Relaxed structures from a DFT study of the gas-phase abstraction Ru(EtCp)(dmpd) + H → Ru(cyclo[C(CHCH3)CHCHCHCH])(dmpd) + H2; dmpd: 2,4-dimethylpentadienyl

They can include metastable forms and fragments. Learned potentials proposed many of the starting structures.

The reactants' complex (14 C, 21 H and 1 Ru atoms, doublet), relaxed in ωB97X-D3(BJ):
36
pbc="F F F"
Ru 0.364 -0.004 0.162
C -0.629 -1.2 -1.317
H -1.241 -1.997 -0.895
H -1.114 -0.688 -2.158
C 0.791 -1.338 -1.446
C 1.499 -0.93 -2.719
H 0.922 -0.157 -3.247
H 1.591 -1.796 -3.397
H 2.508 -0.537 -2.521
C 1.599 -1.708 -0.321
H 2.683 -1.683 -0.475
C 1.154 -1.782 1.039
C -0.237 -1.675 1.366
H -0.443 -1.501 2.429
H -0.985 -2.306 0.885
C 2.206 -1.795 2.125
H 2.438 -2.833 2.419
H 3.14 -1.311 1.8
H 1.838 -1.273 3.021
C -3.166 1.309 -0.344
H -4.061 1.441 -0.973
H -3.424 1.65 0.671
H -2.926 0.237 -0.289
C -1.982 2.089 -0.91
H -2.222 3.167 -0.935
H -1.803 1.792 -1.956
C -0.701 1.906 -0.14
C 0.624 2 -0.686
H 0.859 2.201 -1.731
C 1.568 1.815 0.374
H 2.653 1.857 0.282
C 0.83 1.589 1.578
H 1.25 1.426 2.57
C -0.568 1.652 1.257
H -1.388 1.52 1.96
H -3.628 -1.137 2.521
